Relaxed structures: amorphous Ge40As21Te39

A learned potential made each cell by melting and quenching, and DFT then relaxed it at 0 K.

A cell of the glass, with its volume free (As20Ge39Te38), relaxed in r2SCAN+rVV10:
97
Lattice="14.1312 0 0 0 14.1312 0 0 0 14.1312" pbc="T T T"
Te 4.04 1.613 0.108
Ge 6.686 9.692 0.337
As 9.873 0.111 0.549
Ge 1.996 9.728 0.473
Ge 3.468 6.346 0.634
Te 1.542 4.483 0.731
As 9.84 10.286 0.937
Te 6.077 12.709 1.076
Ge 9.711 3.744 1.156
Ge 12.133 11.276 1.224
Ge 14.095 6.713 1.625
Te 12.227 3.458 1.652
As 8.431 1.691 1.773
Te 5.36 4.962 1.942
Te 1.985 12.027 1.885
As 8.639 5.835 1.99
As 2.175 7.959 2.126
Ge 4.208 2.675 2.532
As 8.657 11.675 2.583
Te 5.993 8.602 2.673
Te 12.725 9.213 2.798
Ge 1.748 2.856 2.904
Te 12.647 13.184 2.957
As 10.625 6.431 3.337
As 7.75 4.442 3.916
Ge 7.97 9.755 3.927
As 2.576 10.645 4.038
Ge 10.271 12.904 3.995
As 9.329 1.121 4.064
Te 13.782 5.709 4.24
Te 5.346 1.139 4.447
As 11.45 2.337 4.544
Ge 0.321 9.883 4.643
Te 1.231 0.611 4.8
Ge 10.083 4.458 4.761
Ge 9.258 7.811 4.869
Ge 2.08 4.356 4.997
Te 3.409 6.789 5.302
Te 6.236 10.995 5.417
Ge 0.862 7.627 5.531
Te 7.222 6.337 5.64
Ge 7.532 2.178 5.674
Ge 1.941 12.422 5.737
Te 10.373 12.108 6.514
Te 13.936 11.325 6.793
Te 4.357 3.016 6.864
Te 10.759 8.529 6.877
Ge 7.803 12.224 7.107
Te 4.163 13.125 7.15
Te 11.211 2.054 7.228
Ge 10.152 4.44 7.217
Te 0.672 4.041 7.294
Ge 0.395 1.278 7.536
Te 7.349 0.548 7.847
Ge 3.243 6.83 8.114
Ge 2.914 1.118 8.168
As 11.425 6.328 8.213
Te 0.775 7.971 8.172
As 2.872 4.434 8.731
Te 7.022 8.667 8.911
Te 8.189 4.388 8.963
As 3.237 10.131 9.339
As 7.361 11.247 9.358
Ge 4.949 11.892 9.461
Te 11.595 10.144 9.892
Te 0.341 12.709 9.926
Ge 4.549 8.066 10.004
As 9.803 6.165 10.084
Ge 13.754 6.294 10.071
Te 13.734 2.479 10.22
As 3.443 1.312 10.614
Te 10.651 14.02 10.639
Ge 8.871 8.427 11.129
Ge 1.139 0.679 11.265
Ge 2.48 3.984 11.292
Te 5.248 4.379 11.346
Ge 12.964 8.375 11.341
As 2.066 11.223 11.27
Ge 4.731 13.488 11.371
Te 7.005 0.709 11.616
Ge 11.516 5.085 11.658
Te 1.729 6.645 11.792
Ge 11.099 11.769 11.872
Ge 4.763 6.898 12.386
Te 9.372 3.63 12.636
Ge 0.383 9.923 12.612
Ge 10.946 1.389 12.803
As 8.939 11.023 12.859
Ge 13.065 2.792 13.105
Te 7.389 7.227 13.08
Te 11.333 7.349 13.176
Te 4.255 9.896 13.205
As 13.174 11.955 13.225
Ge 6.27 2.827 13.469
Ge 7.976 13.243 13.501
Ge 3.889 12.814 13.668
Te 0.534 0.766 13.825

A cell of the glass, with its volume free (As22Ge41Te40), relaxed in r2SCAN+rVV10:
103
Lattice="14.5346 0 0 0 14.5346 0 0 0 14.5346" pbc="T T T"
Ge 5.703 12.084 0.25
As -0.001 14.483 0.737
Te 13.152 10.799 0.763
Te 8.533 5.583 0.89
Ge 10.411 10.481 0.876
As 13.58 3.779 1.112
Te 3.001 12.197 1.053
As 1.374 4.563 1.162
As 1.085 6.99 1.202
Te 6.775 9.302 1.228
Ge 4.057 8.264 1.376
Ge 6.53 3.904 1.727
Ge 6.762 0.843 1.807
Te 10.058 2.791 1.774
Te 4.06 1.471 2.407
As 11.677 6.447 2.494
Te 4.565 5.788 2.561
Ge 8.184 7.51 2.617
As 10.495 8.565 2.667
Te 6.682 12.76 2.687
Te 11.291 0.442 2.816
Ge 14.003 7.097 3.08
Te 0.662 1.922 3.429
Ge 3.916 13.412 3.365
Te 4.031 9.578 3.802
As 14.512 9.368 3.886
Ge 12.587 2.367 4.129
Ge 6.507 6.464 4.249
Te 0.851 13.724 4.289
Te 7.273 3.947 4.425
Ge 10.001 3.293 4.476
Te 9.8 11.613 4.532
As 0.076 5.219 4.579
Ge 10.923 5.63 4.754
Ge 10.742 9.255 5.01
Ge 1.993 8.591 5.135
As 2.201 6.121 5.459
As 11.694 13.03 5.609
As 13.074 9.143 5.847
Ge 1.14 1.123 6.226
As 12.898 5.866 6.221
Te 9.433 7.313 6.177
Te 3.95 3.31 6.344
Te 4.358 12.047 6.31
Te 7.16 0.253 6.366
Te 5.272 7.315 6.426
Ge 1.5 11.809 6.459
Te 12.948 1.4 6.647
As 13.159 11.371 6.819
As 2.27 9.568 7.419
Ge 5.075 1.326 7.617
Ge 12.742 3.883 7.654
As 5.49 5.041 7.763
Te 9.109 2.912 7.938
Ge 1.739 6.216 7.892
Te 7.677 10.674 7.882
As 10.851 13.247 7.997
As 11.126 10.814 8.099
Ge 8.377 13.287 8.181
Ge 3.806 13.806 8.158
Te 1.191 13.659 8.437
As 0.526 8.287 8.596
Ge 5.013 10.539 8.629
Te 0.637 3.952 8.675
As 3.678 5.579 9.378
Ge 10.961 3.952 9.496
Te 7.993 7.002 9.932
Te 5.416 2.318 9.974
Te 12.112 7.68 10.03
Ge 7.989 1.895 10.108
As 4.337 7.816 10.238
Ge 8.724 9.651 10.156
Te 4.904 12.736 10.22
As 8.182 14.053 10.523
Te 11.947 1.661 10.581
Ge 11.231 10.261 10.572
Ge 1.914 8.184 10.69
Ge 10.651 13.736 10.853
Ge 13.693 4.599 11.137
Ge 10.321 5.985 11.128
Te 13.741 12.761 11.412
Ge 1.848 12.566 11.578
As 0.96 6.238 12
Te 7.124 10.66 12.013
Te 0.743 2.504 12.169
Te 8.416 3.164 12.283
Ge 7.218 6.191 12.511
Te 4.631 7.062 12.732
Te 1.753 9.91 12.696
Ge 13.43 9.541 12.803
Ge 11.024 2.062 13.19
Ge 2.072 4.446 13.343
Te 4.526 3.641 13.362
Ge 7.764 8.525 13.376
Te 10.407 8.563 13.544
Te 6.135 0.085 13.717
Te 10.445 13.925 13.681
Te 12.369 5.262 13.778
Ge 14.137 7.278 13.791
Ge 13.018 13.096 13.888
Ge 1.986 13.945 13.865
Ge 13.543 1.855 14.082
Ge 3.8 1.207 14.298

A cell of the glass, with its volume free (As20Ge39Te38), relaxed in r2SCAN+rVV10:
97
Lattice="14.0489 0 0 0 14.0489 0 0 0 14.0489" pbc="T T T"
Ge 3.483 0.317 0.236
Ge 6.01 0.104 0.275
Ge 7.221 10.211 0.477
Te 4.711 6.178 0.631
As 11.427 14.035 0.72
Ge 11.092 8.12 0.91
Ge 2.718 4.517 1.211
As 8.899 7.023 1.406
Te 5.58 11.902 1.725
Ge 1.225 13.515 1.725
Ge 13.207 7.028 1.827
Te 10.848 10.582 1.773
Ge 11.598 2.24 1.98
Ge 7.455 1.067 2.138
Te 7.921 3.699 2.068
As 7.37 8.666 2.406
Te 0.228 1.947 2.573
Ge 0.657 9.032 2.565
As 9.313 13.651 2.848
As 3.136 8.812 2.876
Te 3.954 2.35 2.993
Te 13.788 11.535 3.325
Ge 9.553 5.61 3.403
Te 12.132 5.392 3.6
Ge 8.891 10.21 3.609
As 5.827 0.703 3.947
Te 1.534 5.31 4.109
Ge 3.744 10.961 4.068
Te 10.415 1.44 4.336
As 5.561 5.828 4.374
As 7.801 12.357 4.373
Ge 3.45 7.12 4.631
Ge 4.716 3.633 5.156
Ge 1.561 11.815 5.209
Te 13.714 8.59 5.337
Te 10.197 8.97 5.539
Te 0.908 0.264 5.602
As 6.752 2.31 5.649
Te 5.577 9.59 5.68
As 9.104 4.938 5.767
Ge 0.577 6.41 6.337
Te 11.664 12.434 6.327
Te 12.861 2.961 6.363
Ge 7.016 6.089 6.375
Te 4.484 13.157 6.435
Ge 9.025 12.361 6.555
Te 2.757 3.436 6.982
Ge 10.668 6.548 6.958
Ge 0.225 10.62 7.081
Te 2.992 7.166 7.3
Ge 6.11 0.85 7.564
Ge 12.789 5.283 7.638
Ge 8.811 10.107 7.57
Ge 7.311 8.114 7.808
Ge 4.573 10.887 7.768
Ge 2.406 0.726 7.937
Ge 2.363 9.68 8.099
Te 6.844 4.446 8.447
Te 8.353 13.996 8.477
Ge 12.352 13.494 8.614
Ge 12.611 1.902 8.702
Ge 4.4 3.797 9.023
Te 12.431 9.067 8.975
Te 9.367 6.936 9.246
As 6.308 10.735 9.526
Te 0.664 12.657 9.504
As 5.645 8.34 9.637
Te 10.377 2.922 9.667
Ge 10.261 10.352 9.689
Te 4.88 1.377 9.876
Te 0.84 2.175 9.878
Te 13.56 5.499 10.155
Te 10.905 12.733 10.622
Te 3.406 5.436 10.748
Te 2.277 9.17 10.672
Ge 13.986 10.362 10.687
Ge 10.978 5.302 10.886
As 6.925 7.78 11.708
Ge 5.321 11.384 11.735
As 9.463 9.539 11.94
Te 7.201 13.21 12.15
Te 6.963 3.327 12.156
Te 3.085 12.663 12.243
Ge 5.595 5.672 12.284
As 12.087 2.827 12.386
As 11.559 8.399 12.53
As 10.229 1.227 12.941
As 12.953 10.482 12.981
As 5.437 9.266 13.085
Te 2.754 2.721 13.186
As 11.084 4.809 13.418
Te 13.777 13.814 13.51
Ge 9.248 11.552 13.636
Ge 9.095 3.36 13.731
Ge 0.12 2.588 13.978
Te 0.389 5.617 13.952
Te 1.18 9.626 14.017

A cell of the glass, with its volume free (As22Ge41Te40), relaxed in r2SCAN+rVV10:
103
Lattice="14.4493 0 0 0 14.4493 0 0 0 14.4493" pbc="T T T"
Ge 1.267 13.229 0.173
Te 4.285 5.543 0.34
As 12.185 1.817 0.673
As 2.152 8.599 0.824
As 7.116 11.789 0.806
As 1.719 1.108 1.004
Te 8.295 7.675 1.015
Ge 4.474 9.242 1.2
As 4.603 11.674 1.224
Te 0.595 4.65 1.441
Te 11.007 10.257 1.549
Ge 12.271 12.561 1.571
Te 7.813 3.799 1.66
Te 0.232 11.572 1.896
Te 11.121 5.569 2.049
Te 9.344 0.338 2.105
Te 5.303 0.213 2.175
Ge 2.463 6.475 2.189
Ge 8.421 10.127 2.17
Ge 13.552 6.49 2.811
Ge 7.377 13.216 2.763
Ge 12.611 1.493 3.075
Ge 6.202 2.418 3.146
Ge 7.282 6.028 3.131
Te 0.707 0.911 3.398
Te 3.79 3.39 3.408
As 11.335 13.822 3.483
Te 5.469 8.93 3.596
Ge 4.699 6.071 3.657
Te 12.528 9.38 4.23
As 11.45 3.226 4.496
Ge 13.409 4.734 4.661
As 8.363 10.035 4.693
As 4.877 11.648 4.859
As 7.322 12.262 5.073
Te 8.847 6.303 5.296
Te 6.967 2.362 5.655
Ge 10.721 10.674 5.705
As 1.787 7.481 5.824
Te 4.021 14.23 5.838
Te 1.006 3.446 5.897
Ge 4.223 3.043 6.093
Ge 13.984 8.434 6.203
Te 13.704 13.838 6.18
Te 4.746 5.779 6.354
Te 9.866 0.331 6.553
Ge 11.671 2.351 6.837
Ge 0.855 11.655 6.776
Te 12.752 6.115 6.904
Ge 7.302 5.123 7.141
Ge 4.851 10.52 7.129
Ge 11.493 12.699 7.068
Ge 6.31 0.028 7.328
Ge 0.935 5.638 7.339
Te 7.134 9.366 7.515
Te 2.72 9.064 7.724
Ge 2.539 13.239 7.787
Te 10.842 9.263 8.043
Ge 13.643 1.361 8.274
Te 10.06 3.867 8.427
Ge 13.525 9.143 8.523
Ge 6.903 7.053 8.802
Te 5.509 1.965 9.091
Ge 9.326 0.512 9.213
Te 4.438 12.092 9.213
Te 1.708 0.698 9.327
Te 14.381 11.491 9.313
Ge 11.48 12.015 9.562
Te 8.54 12.451 9.59
Ge 1.264 5.546 9.814
Te 11.867 0.329 10.138
Te 4.624 7.414 10.226
Ge 14.102 7.453 10.306
Te 14.03 3.498 10.359
Ge 7.925 2.289 10.5
Ge 11.588 4.539 10.52
As 11.688 7.011 10.548
Ge 8.805 9.508 10.665
As 8.441 7.011 10.75
Ge 3.691 4.629 10.872
Ge 4.605 0.263 11.141
Ge 6.405 6.842 12.07
Te 6.565 10.461 12.06
As 0.29 8.845 12.249
Te 6.335 4.207 12.312
Te 2.998 2.115 12.414
Ge 8.435 12.588 12.372
Te 10.19 3.58 12.532
Te 12.342 11.033 12.547
Te 7 0.499 12.581
As 2.59 8.123 12.838
As 10.168 9.568 12.841
As 14.12 13.934 12.85
As 2.457 5.653 12.87
As 11.224 7.341 12.937
Ge 14.11 5.231 13.407
Te 3.377 12.176 13.372
As 11.874 13.38 13.683
As 14.311 1.766 13.917
As 13.446 7.64 13.95
Ge 6.213 8.499 13.951
Ge 4.904 2.869 14.254
Ge 11.968 4.189 14.402

A cell of the glass, with its volume free (As20Ge39Te38), relaxed in r2SCAN+rVV10:
97
Lattice="14.2494 0 0 0 14.2494 0 0 0 14.2494" pbc="T T T"
As 14.018 13.385 0.29
Te 3.674 1.37 0.566
As 11.637 10.094 0.586
Ge 2.645 11.387 0.633
Ge 8.364 11.967 0.635
As 8.328 4.696 0.81
Ge 1.74 7.126 0.96
Te 11.026 2.006 1.077
Ge 9.649 8.622 1.074
Te 6.316 6.328 1.232
As 10.734 12.308 1.216
Te 3.65 8.866 1.348
As 7.531 9.799 1.382
As 0.199 11.255 1.457
Ge 0.146 3.776 1.607
Te 2.708 4.815 1.868
Ge 12.475 5.517 2.025
Ge 12.757 0.4 2.397
Te 6.801 13.19 2.352
Te 14.074 7.629 2.603
Ge 9.878 4.871 2.811
Te 0.479 1.893 3.387
Te 10.176 7.558 3.432
Ge 8.015 11.093 3.485
Ge 10.285 12.166 3.619
Te 5.112 2.536 3.716
As 14.015 12.199 3.677
Ge 4.501 10.038 3.899
Ge 10.784 0.382 4.04
As 12.121 10.671 4.323
Te 3.529 12.549 4.311
Te 5.209 6.573 4.683
As 8.603 1.627 4.812
Ge 8.496 4.128 4.882
Ge 6.277 0.452 4.955
Ge 1.528 11.089 5.038
Te 12.182 3.71 5.254
Ge 7.665 7.511 5.274
Te 2.631 8.769 5.377
Ge 6.021 4.212 5.472
Te 6.849 10.128 5.646
Te 1.879 5.08 5.752
Te 13.095 7.771 6.304
Te 12.155 0.133 6.436
As 10.192 4.855 6.611
Ge 12.229 11.708 6.583
Ge 13.747 5.231 6.705
Ge 9.632 0.999 6.946
Te 8.474 12.889 6.924
Te 2.67 0.837 7.106
Ge 5.304 1.252 7.218
Te 0.494 11.709 7.389
Ge 2.747 3.406 7.533
As 5.181 3.691 7.798
Ge 10.861 7.691 7.922
Te 7.702 6.993 8.101
Ge 10.075 3.081 8.252
Te 4.882 6.928 8.555
Ge 14.023 9.158 8.644
Te 11.494 10.37 8.802
Ge 7.817 9.668 9
Te 3.37 10.683 9.021
Ge 13.372 4.698 9.127
As 7.925 12.599 9.431
As 12.136 2.557 9.53
Te 5.74 14.117 9.469
Te 7.885 3.331 9.621
Ge 5.413 9.222 9.757
Te 1.588 4.017 9.874
As 10.067 13.826 10.009
Te 12.27 6.861 10.128
Te 13.932 13.69 10.514
As 2.173 0.044 10.935
Ge 3.27 6.535 10.97
Ge 9.147 1.617 11.096
Ge 2.917 11.96 11.284
Te 8.665 9.293 11.556
As 11.076 2.972 11.733
As 8.541 6.717 11.762
Te 4.959 4.537 11.908
Ge 5 0.788 12.298
Te 4.745 8.696 12.309
Ge 11.578 10.66 12.291
As 10.569 13.063 12.303
Ge 13.757 11.935 12.507
As 8.145 12.712 12.589
Te 1.164 6.472 12.725
As 1.496 10.513 12.65
Te 5.011 12.343 12.818
Ge 6.309 6.636 12.88
Ge 12.092 1.073 13.083
Te 7.667 0.989 13.248
Te 0.166 2.647 13.269
Ge 1.654 0.41 13.427
Ge 2.84 3.805 13.604
Te 12.066 6.015 13.67
Ge 9.566 6.534 14

A cell of the glass, with its volume free (As22Ge41Te40), relaxed in r2SCAN+rVV10:
103
Lattice="14.3185 0 0 0 14.3185 0 0 0 14.3185" pbc="T T T"
Te 11.497 13.139 0.218
Ge 2.051 9.088 0.258
As 2.844 11.432 0.409
As 11.813 8.036 0.48
Ge 6.628 10.156 0.45
Ge 7.743 2.403 0.844
As 0.646 12.475 0.996
Ge 7.879 13.111 1.032
Te 9.48 4.435 1.378
Ge 7.39 5.953 1.645
Te 9.137 10.725 1.559
Ge 13.367 4.773 1.828
Te 9.497 0.655 1.999
As 1.304 5.726 2.005
Te 4.489 3.256 2.089
Te 13.28 2.193 2.309
Te 1.171 8.258 2.645
Te 5.294 9.184 2.737
Ge 11.096 7.996 2.879
Ge 3.698 11.549 2.917
Te 6.224 12.975 3.228
Te 2.437 0.283 3.451
As 2.573 4.314 3.572
As 6.089 4.753 3.573
Te 11.981 10.443 3.644
Te 8.6 7.395 3.745
Ge 7.684 9.939 3.755
Ge 6.478 1.307 4.099
Te 12.255 5.838 4.092
As 4.139 6.035 4.493
Te 12.68 13.637 4.513
As 1.603 10.764 4.672
Ge 0.863 13.107 4.916
Te 10.294 2.324 5.271
As 9.177 12.716 5.254
Ge 4.221 0.834 5.358
Ge 13.744 9.967 5.57
Te 0.526 2.992 5.699
Ge 6.948 11.536 5.69
Ge 8.344 0.615 5.761
Ge 13.537 7.533 5.897
Te 6.957 3.976 6.619
Ge 4.397 4.674 6.587
Ge 2.974 2.624 6.73
Ge 3.198 10.506 6.653
Te 6.252 8.162 6.949
Te 4.353 13.001 6.91
Te 9.952 5.834 6.973
Te 10.12 9.631 6.98
Te 1.43 6.967 7.184
Ge 10.442 12.257 7.308
Ge 12.496 13.806 7.343
Ge 11.648 1.887 7.43
Te 0.921 13.859 7.49
Ge 11.7 7.599 7.643
As 13.245 3.759 7.668
As 13.484 10.415 8.105
Ge 8.204 0.767 8.25
Ge 1.412 11.363 8.303
Ge 7.183 10.877 8.397
Ge 8.122 6.929 8.47
Ge 4.727 5.611 8.855
Te 5.819 1.381 8.957
As 4.538 8.02 8.977
Ge 0.263 8.398 9.125
Ge 2.366 2.545 9.189
As 7.037 4.788 9.195
Te 10.009 2.335 9.474
Te 8.887 12.838 9.465
As 5.01 11.457 9.581
Te 14.157 2.499 9.788
Ge 8.232 9.058 9.826
Te 12.562 6.985 10.005
Te 12.425 13.148 10.313
Te 2.979 4.74 10.52
Ge 5.378 13.708 10.619
As 1.987 11.487 10.749
Te 2.832 0.409 10.753
Ge 6.139 8.274 10.863
As 1.913 8.958 10.928
Te 9.906 9.932 11.644
Ge 10.434 0.57 11.733
Te 9.439 5.774 11.792
Ge 0.016 12.551 11.931
Te 5.113 10.343 12.046
Ge 6.918 6.424 12.326
Te 7.97 1.909 12.442
Ge 4.296 2.262 12.464
Te 11.919 2.618 12.738
As 0.126 6.268 12.677
Ge 6.904 13.716 12.745
As 0.272 8.752 12.81
Ge 9.807 7.91 13.3
As 0.898 14.264 13.59
Te 5.803 4.564 13.798
As 13.335 11.297 13.826
Te 2.038 2.89 13.902
Ge 2.044 5.491 13.991
As 12.377 5.72 14.053
Te 3.924 7.262 14.093
Te 4.848 0.234 14.238
Ge 13.059 0.924 14.275
As 7.539 7.84 14.255
